Relaxed surfaces of VNiSi (Pnma)

Miller indices refer to the conventional cell with roughly a = 6.0 Å, b = 3.5 Å, c = 6.9 Å. A slab's termination, or an adsorbate's site, needn't be the most stable one. Unless it was free, the lattice is the bulk crystal's, which may come from another functional.

A (212) slab (24 Ni, 24 Si and 24 V atoms), relaxed in r2SCAN:
72
Lattice="9.0416 0 0 3.866 8.5037 0 0 0 25.8452" pbc="T T F"
Si 11.864 7.483 7.264
V 9.483 0.991 7.618
Ni 6.868 0.774 7.928
Si 5.696 5.03 8.019
Ni 4.964 7.154 8.025
Si 2.185 2.88 8.095
V 3.23 5.166 8.091
Ni 2.796 0.679 8.357
Ni 10.078 6.858 8.529
V 4.647 2.794 8.598
Si 4.923 0.199 8.823
Si 7.956 2.319 9.073
V 7.377 6.64 9.106
V 9.443 4.401 9.238
Ni 6.735 4.028 9.746
V 12.102 8.26 9.775
Ni 1.049 1.823 9.926
Si 5.527 8.11 9.969
Si 11.225 5.882 10.189
Ni 6.199 1.476 10.324
Ni 2.799 3.679 10.26
V 4.664 5.709 10.325
V 3.543 1.109 10.879
Si 4.935 3.254 10.991
V 9.358 7.445 11.048
Si 8.01 5.293 11.114
V 8.234 2.772 11.646
Ni 6.689 7.061 11.66
Si 1.688 2.647 11.931
Ni 10.096 4.819 11.85
Si 7.342 0.444 12.015
Ni 11.85 6.778 12.137
V 0.801 0.305 12.231
Ni 6.206 4.558 12.308
V 3.52 4.222 12.84
Si 4.906 6.317 12.86
V 5.522 1.93 13.005
Si 8.001 8.338 12.985
Ni 2.835 1.594 13.536
V 8.241 5.847 13.614
Ni 10.099 7.877 13.708
Si 10.74 5.708 13.83
Si 7.353 3.505 13.913
Ni 7.987 1.333 13.994
V 9.849 3.38 14.199
Ni 6.218 7.594 14.184
Si 1.031 0.858 14.731
V 3.549 7.21 14.797
Si 4.107 2.898 14.853
V 5.498 5.043 14.966
V 4.378 0.443 15.519
Ni 2.843 4.676 15.521
Ni 6.242 2.473 15.585
Si 6.858 0.27 15.656
Ni 7.992 4.329 15.918
Si 7.38 6.545 15.875
Ni 2.306 2.124 16.099
V 9.847 6.395 16.069
V 8.639 1.751 16.606
V 5.53 8.016 16.739
Si 10.127 3.833 16.771
Si 4.118 5.953 17.021
V 4.394 3.357 17.246
Ni 11.87 7.797 17.315
Ni 6.245 5.473 17.488
Si 6.857 3.272 17.75
V 5.811 0.985 17.754
Si 3.346 1.122 17.825
Ni 7.944 7.501 17.82
Ni 11.215 5.378 17.917
V 8.6 5.161 18.226
Si 10.085 7.173 18.581

A (211) slab (20 Ni, 20 Si and 20 V atoms), relaxed in r2SCAN:
60
Lattice="7.7376 0 0 -3.3799 8.7084 0 0 0 24.9782" pbc="T T F"
Ni 6.298 0.42 7.58
Si 1.185 4.96 7.677
Si 5.077 4.683 7.914
V 4.554 7.164 8.003
Si 4.262 1.111 8.149
Ni -0.806 5.943 8.119
V 2.242 2.733 8.223
V -0.552 3.301 8.306
Ni -0.942 8.524 8.251
Si 0.538 0.981 8.367
V 1.422 7.34 8.502
Ni 3.102 5.092 8.899
Ni 4.646 3.008 9.381
V 6.133 0.806 9.977
Si -0.577 7.157 9.995
Si 3.304 7.018 10.137
V 0.631 4.904 10.223
Ni -2.519 8.272 10.277
Ni 0.785 2.162 10.36
V 5.355 5.466 10.389
Si 2.71 3.441 10.517
V 3.255 0.948 10.553
Si -1.204 3.242 10.683
Ni 1.355 7.4 11.199
Ni 2.952 5.355 11.658
Si 1.193 0.802 12.123
V 4.493 3.094 12.216
Si 5.07 0.638 12.287
Ni 6.958 1.862 12.445
Ni -0.911 4.498 12.533
V -1.09 7.266 12.453
V 3.758 7.803 12.525
Si 0.977 5.722 12.691
V 1.555 3.267 12.762
Si 4.855 5.558 12.855
Ni 3.095 1.006 13.32
Ni 1.313 7.669 13.779
Si -0.486 3.118 14.295
V 2.793 5.412 14.425
Si 3.337 2.92 14.461
V 0.693 0.895 14.589
Ni 5.263 4.198 14.618
Ni -2.551 6.797 14.701
V 5.416 1.456 14.755
Si -0.637 8.051 14.841
V -0.085 5.555 15.001
Si 3.245 7.912 14.983
Ni 1.401 3.353 15.597
Ni 2.945 1.268 16.079
V 1.246 7.729 16.476
Si 5.51 5.379 16.611
V -1.139 3.059 16.672
Ni 3.609 6.545 16.727
V 3.805 3.628 16.755
Si 1.785 5.25 16.829
Ni 6.854 0.417 16.859
V -1.887 7.905 16.975
Si 0.97 1.678 17.064
Si 4.862 1.4 17.301
Ni -0.251 5.941 17.398

A (013) slab (24 Ni, 24 Si and 24 V atoms), relaxed in r2SCAN:
72
Lattice="5.9123 0 0 0 12.825 0 0 0 25.0663" pbc="T T F"
Si 1.396 1.5 7.372
Si 1.56 7.912 7.372
V 2.758 5.701 7.475
V 0.198 12.113 7.475
Ni 0.887 3.686 7.697
Ni 2.07 10.098 7.697
Si 4.558 3.978 7.81
Si 4.311 10.39 7.81
Ni 5.104 1.778 7.891
Ni 3.764 8.19 7.891
V 5.762 6.216 8.182
V 3.107 12.628 8.182
V 2.823 2.605 9.157
V 0.133 9.018 9.157
Si 1.576 4.876 9.446
Si 1.38 11.288 9.446
Ni 0.868 0.677 9.525
Ni 2.088 7.089 9.525
Ni 3.824 5.103 9.776
Ni 5.044 11.516 9.776
Si 4.547 0.91 9.87
Si 4.321 7.322 9.87
V 5.743 3.183 10.054
V 3.126 9.596 10.054
V 0.139 5.999 11.136
V 2.818 12.412 11.136
Si 1.587 1.837 11.325
Si 1.369 8.25 11.325
Ni 2.097 4.028 11.443
Ni 0.859 10.441 11.443
Ni 3.824 2.071 11.693
Ni 5.045 8.483 11.693
Si 4.333 4.276 11.822
Si 4.535 10.689 11.822
V 5.76 0.133 11.993
V 3.108 6.546 11.993
V 0.152 2.925 13.074
V 2.804 9.338 13.074
Si 1.377 5.195 13.245
Si 1.579 11.608 13.245
Ni 2.089 0.988 13.374
Ni 0.868 7.4 13.374
Ni 5.053 5.443 13.623
Ni 3.815 11.855 13.623
Si 4.325 1.222 13.741
Si 4.544 7.634 13.741
V 3.095 3.472 13.931
V 5.774 9.885 13.931
V 2.787 6.288 15.013
V 0.17 12.701 15.013
Si 1.365 2.149 15.197
Si 1.591 8.562 15.197
Ni 0.868 4.368 15.29
Ni 2.088 10.781 15.29
Ni 5.044 2.382 15.541
Ni 3.825 8.794 15.541
Si 4.533 4.596 15.62
Si 4.336 11.008 15.62
V 3.089 0.454 15.91
V 5.78 6.866 15.91
V 2.805 3.255 16.884
V 0.151 9.668 16.884
Ni 0.808 1.281 17.175
Ni 2.148 7.694 17.175
Si 1.602 5.494 17.256
Si 1.355 11.906 17.256
Ni 3.843 5.786 17.369
Ni 5.026 12.198 17.369
V 5.714 3.771 17.592
V 3.154 10.183 17.592
Si 4.516 1.559 17.695
Si 4.352 7.972 17.695

A (201) slab (16 Ni, 16 Si and 16 V atoms), relaxed in r2SCAN:
48
Lattice="3.6161 0 0 0 14.9042 0 0 0 24.6003" pbc="T T F"
Si 0.904 1.926 7.238
Ni 2.712 3.185 7.458
V 0.904 5.137 7.585
Ni 0.904 14.595 7.58
Si 0.904 7.722 7.942
V 0.904 11.795 7.985
Si 2.712 13.478 8.291
V 2.712 9.375 8.65
V 2.712 1.06 8.926
Ni 2.712 6.766 8.955
Si 2.712 4.512 9.226
Ni 0.904 3.115 9.252
Ni 2.712 11.816 9.948
Si 0.904 10.414 10.023
V 0.904 13.859 10.12
Ni 0.904 8.141 10.239
V 0.904 5.482 10.647
Si 0.904 1.395 10.698
Si 2.712 7.204 11.214
V 2.712 3.148 11.321
Ni 2.712 0.458 11.659
V 2.712 9.664 11.673
Si 2.712 13.102 11.82
Ni 0.904 11.736 11.87
Ni 2.712 5.513 12.731
Si 0.904 4.147 12.78
Ni 0.904 1.887 12.941
V 0.904 7.585 12.928
V 0.904 14.101 13.279
Si 0.904 10.045 13.387
Si 2.712 0.95 13.902
V 2.712 11.768 13.954
Ni 2.712 9.108 14.362
V 2.712 3.39 14.48
Si 2.712 6.835 14.577
Ni 0.904 5.434 14.652
Ni 2.712 14.135 15.348
Si 0.904 12.738 15.374
Ni 0.904 10.484 15.645
V 0.904 1.285 15.675
V 0.904 7.875 15.949
Si 0.904 3.772 16.309
V 2.712 5.454 16.616
Si 2.712 9.528 16.658
Ni 2.712 2.655 17.02
V 2.712 12.113 17.016
Ni 0.904 14.065 17.142
Si 2.712 0.419 17.362

A (103) slab (20 Ni, 20 Si and 20 V atoms), relaxed in r2SCAN:
60
Lattice="3.6161 0 0 0 19.0103 0 0 0 24.7341" pbc="T T F"
Si 2.712 0.919 7.478
Ni 2.712 14.271 7.491
Si 2.712 16.506 7.762
V 2.712 8.083 8.104
V 2.712 11.475 8.111
Ni 0.904 5.906 8.182
Si 0.904 13.242 8.197
V 0.904 18.297 8.191
Ni 2.712 4.027 8.361
V 0.904 2.262 8.488
Si 0.904 9.784 8.67
Ni 0.904 15.561 8.723
Si 2.712 6.025 9.433
Ni 2.712 0.587 9.738
Ni 0.904 11.726 9.991
V 2.712 13.85 10.006
Si 2.712 2.775 10.186
V 0.904 7.708 10.173
Ni 2.712 9.784 10.162
V 2.712 16.964 10.237
V 0.904 4.502 10.385
Si 0.904 18.658 10.681
Si 0.904 15.327 10.986
Ni 0.904 1.869 11.132
Si 2.712 11.732 11.343
Ni 2.712 6.064 11.709
Si 2.712 8.329 11.929
V 0.904 10.077 12.16
V 0.904 13.216 12.309
V 2.712 0.278 12.425
Ni 2.712 15.332 12.375
Ni 0.904 17.172 12.359
V 2.712 3.418 12.575
Si 0.904 5.166 12.805
Ni 0.904 7.43 13.025
Si 0.904 1.762 13.391
Ni 2.712 11.626 13.602
Si 2.712 17.177 13.749
Si 2.712 13.847 14.054
V 2.712 8.992 14.349
Si 0.904 10.719 14.548
V 0.904 15.541 14.497
Ni 0.904 3.711 14.572
V 2.712 5.786 14.562
Ni 2.712 1.768 14.743
V 0.904 18.654 14.729
Ni 0.904 12.907 14.997
Si 0.904 7.47 15.301
Ni 2.712 16.944 16.011
Si 2.712 3.71 16.064
V 2.712 11.232 16.247
Ni 0.904 9.467 16.374
Si 2.712 0.252 16.537
V 2.712 14.207 16.543
V 0.904 2.019 16.623
V 0.904 5.411 16.631
Ni 2.712 7.588 16.553
Si 0.904 15.999 16.972
Ni 0.904 18.234 17.243
Si 0.904 12.575 17.256

A (010) slab (12 Ni, 12 Si and 12 V atoms), relaxed in r2SCAN:
36
Lattice="5.9123 0 0 0 6.8407 0 0 0 23.6002" pbc="T T F"
Si 4.338 0.766 7.196
Si 1.381 2.654 7.196
Ni 2.093 0.463 7.386
Ni 5.049 2.958 7.386
V 2.815 4.731 7.41
V 5.771 5.53 7.41
V 0.114 1.221 9.038
V 3.07 2.199 9.037
Ni 0.882 3.843 9.133
Si 4.538 4.232 9.128
Si 1.582 6.029 9.128
Ni 3.838 6.418 9.133
Ni 2.099 0.42 10.918
Si 4.333 0.875 10.896
Si 1.377 2.546 10.896
Ni 5.055 3.001 10.918
V 2.808 4.607 10.887
V 5.764 5.654 10.887
V 0.148 1.187 12.713
V 3.105 2.234 12.713
Ni 0.857 3.84 12.683
Si 4.535 4.295 12.704
Si 1.579 5.966 12.704
Ni 3.813 6.421 12.683
Ni 2.074 0.423 14.467
Si 4.331 0.811 14.473
Si 1.375 2.609 14.472
Ni 5.03 2.997 14.467
V 2.842 4.642 14.563
V 5.798 5.619 14.563
V 0.141 1.311 16.19
V 3.097 2.109 16.19
Ni 0.863 3.883 16.214
Ni 3.819 6.378 16.214
Si 4.531 4.187 16.404
Si 1.575 6.074 16.404

A (102) slab (16 Ni, 16 Si and 16 V atoms), relaxed in r2SCAN:
48
Lattice="3.6161 0 0 0 13.6607 0 0 0 26.2537" pbc="T T F"
Ni 0.904 12.161 7.424
V 2.712 0.362 7.746
Ni 2.712 6.326 8.037
V 2.712 3.527 8.308
Si 2.712 11.603 8.526
Si 0.904 5.229 8.627
Si 2.712 8.486 8.599
Si 0.904 1.829 8.656
V 0.904 10.08 9.335
Ni 0.904 7.43 9.451
V 0.904 13.188 9.716
Ni 2.712 1.6 10.115
Ni 0.904 3.522 10.237
V 2.712 5.591 10.498
Ni 2.712 11.398 10.851
V 2.712 8.672 11.125
Si 2.712 3.322 11.594
Si 2.712 13.553 11.577
Si 0.904 6.931 11.663
Si 0.904 10.327 11.768
V 0.904 1.578 12.167
Ni 0.904 12.49 12.433
V 0.904 4.664 12.73
Ni 2.712 6.746 13.02
Ni 0.904 8.607 13.234
V 2.712 10.689 13.523
Ni 2.712 2.862 13.82
V 2.712 0.114 14.087
Si 2.712 5.027 14.485
Si 2.712 8.422 14.591
Si 0.904 1.8 14.676
Si 0.904 12.031 14.659
V 0.904 6.681 15.129
Ni 0.904 3.955 15.403
V 0.904 9.762 15.756
Ni 2.712 11.831 16.016
Ni 0.904 0.092 16.139
V 2.712 2.165 16.537
Ni 2.712 7.923 16.803
V 2.712 5.273 16.918
Si 2.712 10.124 17.627
Si 2.712 13.524 17.597
Si 0.904 3.75 17.728
Si 0.904 6.867 17.654
V 0.904 11.826 17.946
Ni 0.904 9.027 18.217
V 0.904 1.33 18.507
Ni 2.712 3.192 18.83
